Relaxed structures from a DFT study of the aqueous equilibrium [Au(H2O)4]³⁺ + C5H7O2⁻ ⇌ [Au(C5H7O2)(H2O)3]²⁺ + H2O; ligand, in any protonation state: acetylacetonate

They can include metastable forms and fragments. Learned potentials proposed many of the starting structures.

A dissolved species (1 Au, 5 C, 13 H and 5 O atoms, charge +2, singlet), relaxed in B3LYP-D4 in a continuum of water:
24
pbc="F F F"
Au -0.799 -1.167 -0.828
C 2.208 0.26 2.075
C 1.635 -0.04 0.73
O 2.35 -0.279 -0.239
C 0.118 -0.044 0.669
C -0.548 1.338 0.568
C 0.242 2.486 0.042
O -1.724 1.428 0.9
H 1.638 1.049 2.589
H 2.103 -0.658 2.68
H 3.27 0.526 1.988
H -0.267 -0.546 1.57
H 0.676 2.204 -0.932
H -0.389 3.377 -0.055
H 1.088 2.694 0.718
O -2.479 -1.052 0.321
O -1.799 -2.377 -2.333
O 0.864 -1.302 -1.957
H -2.511 -0.127 0.704
H -3.284 -1.175 -0.221
H -2.427 -1.857 -2.869
H -2.328 -3.094 -1.936
H 1.613 -0.856 -1.405
H 0.751 -0.788 -2.781

A dissolved species (1 Au, 5 C, 13 H and 5 O atoms, charge +2, singlet), relaxed in B3LYP-D4 in a continuum of water:
24
pbc="F F F"
Au 0.583 -0.265 -1.292
C 1.237 -0.606 2.297
C 0.626 0.515 1.515
O 0.916 1.687 1.67
C -0.441 0.116 0.478
C -1.516 1.18 0.335
C -2.754 0.945 1.128
O -1.348 2.187 -0.349
H 1.667 -1.35 1.607
H 2.009 -0.226 2.977
H 0.442 -1.119 2.864
H -0.884 -0.857 0.72
H -2.488 0.677 2.164
H -3.273 0.069 0.701
H -3.406 1.827 1.105
O 1.626 -0.633 -3.162
O 0.344 -2.267 -0.962
O 0.784 1.718 -1.592
H 1.155 -1.264 -3.738
H 2.511 -1.016 -3.018
H 0.676 -2.566 -0.092
H 0.815 -2.8 -1.635
H -0.06 2.131 -1.17
H 0.779 1.918 -2.549

A dissolved species (1 Au, 5 C, 13 H and 5 O atoms, charge +2, singlet), relaxed in B3LYP-D4 in a continuum of water:
24
pbc="F F F"
Au -0.592 -1.354 -0.715
C 2.421 0.939 0.304
C 1.416 -0.011 0.857
O 1.717 -0.991 1.53
C -0.074 0.214 0.554
C -0.453 1.621 0.124
C -0.664 2.585 1.242
O -0.588 1.95 -1.052
H 2.246 1.946 0.719
H 3.439 0.607 0.542
H 2.279 1.015 -0.787
H -0.648 -0.046 1.456
H -0.676 3.616 0.864
H -1.642 2.342 1.696
H 0.093 2.456 2.03
O -0.278 -2.6 0.868
O -1.121 -3.063 -1.945
O -0.733 -0.18 -2.348
H 0.469 -2.207 1.41
H -1.057 -2.674 1.454
H -1.812 -2.855 -2.601
H -1.465 -3.81 -1.421
H -0.674 0.788 -1.999
H -1.602 -0.289 -2.782

A dissolved species (1 Au, 5 C, 13 H and 5 O atoms, charge +2, singlet), relaxed in B3LYP-D4 in a continuum of water:
24
pbc="F F F"
Au -0.601 -1.338 -0.74
C 2.425 0.909 0.337
C 1.402 -0.032 0.871
O 1.684 -1.02 1.54
C -0.082 0.213 0.551
C -0.439 1.629 0.132
C -0.646 2.584 1.259
O -0.559 1.971 -1.041
H 2.259 1.915 0.759
H 3.435 0.561 0.583
H 2.295 0.997 -0.754
H -0.67 -0.051 1.443
H -0.638 3.619 0.891
H -1.631 2.351 1.701
H 0.103 2.436 2.052
O -0.313 -2.603 0.831
O -1.134 -3.029 -1.993
O -0.713 -0.144 -2.362
H 0.43 -2.221 1.386
H -1.1 -2.677 1.408
H -1.889 -2.84 -2.58
H -1.391 -3.81 -1.469
H -0.648 0.819 -2.001
H -1.579 -0.239 -2.806

A dissolved species with 12 outer waters (1 Au, 5 C, 37 H and 17 O atoms, charge +2, singlet), relaxed in B3LYP-D4 in a continuum of water:
60
pbc="F F F"
Au 0.26 0.98 -0.826
C 3.088 3.248 -1.482
C 2.672 2.469 -0.274
O 3.471 1.787 0.358
C 1.224 2.521 0.205
C 0.528 3.863 0.051
C 0.347 4.64 1.313
O 0.164 4.29 -1.041
H 3.021 4.324 -1.251
H 4.119 2.994 -1.758
H 2.403 3.06 -2.322
H 1.204 2.212 1.253
H -0.093 5.624 1.11
H -0.301 4.058 1.991
H 1.319 4.743 1.822
O 0.524 -0.235 0.749
O -0.633 -0.598 -1.913
O -0.034 2.133 -2.459
H 0.555 0.239 1.668
H -0.281 -0.864 0.862
H -1.639 -0.562 -1.793
H -0.299 -1.504 -1.641
H 0.035 3.083 -2.143
H -1.007 1.992 -2.804
O 2.55 -2.165 2.934
H 2.855 -1.232 2.848
H 2.622 -2.535 2.04
O -3.194 -0.263 -1.649
H -3.293 0.009 -0.7
H -3.633 -1.148 -1.733
O 0.29 -3.004 -1.316
H 0.996 -2.971 -0.651
H 0.687 -3.439 -2.116
O -2.068 -3.762 -0.211
H -2.086 -4.676 0.112
H -1.199 -3.651 -0.671
O -0.041 -1.921 3.753
H 0.896 -2.12 3.495
H -0.207 -2.403 4.577
O 3.253 0.537 2.831
H 3.327 0.98 1.954
H 4.005 0.853 3.355
O 1.258 -4.185 -3.552
H 1.536 -3.536 -4.218
H 2.043 -4.737 -3.407
O -4.177 -2.799 -1.706
H -4.181 -3.22 -2.579
H -3.438 -3.231 -1.214
O -3.174 0.419 0.979
H -4.009 0.328 1.462
H -2.617 -0.341 1.274
O -1.464 -1.676 1.445
H -1.71 -2.5 0.959
H -1.086 -1.932 2.32
O 0.55 0.731 3.11
H 1.526 0.753 3.248
H 0.251 -0.093 3.557
O -2.427 1.813 -3.255
H -2.474 1.569 -4.192
H -2.814 1.05 -2.758
